Relaxed crystal structures

SrAu2O4 (I41/a), relaxed in HSE06:
{"group": "I4_1/a", "origin": 2, "cell": {"a": 6.229, "c": 10.128}, "sites": [["Sr", "4a", 0, 0.25, 0.125], ["Au", "8d", 0, 0, 0.5], ["O", "16f", 0.1521, 0.4729, 0.3278]]}

Ba2SnO4 (I4/mmm), relaxed in HSE06:
{"group": "I4/mmm", "cell": {"a": 4.153, "c": 13.26}, "sites": [["Ba", "4e", 0, 0, 0.3542], ["Sn", "2a", 0, 0, 0], ["O", "4c", 0, 0.5, 0], ["O", "4e", 0, 0, 0.1552]]}
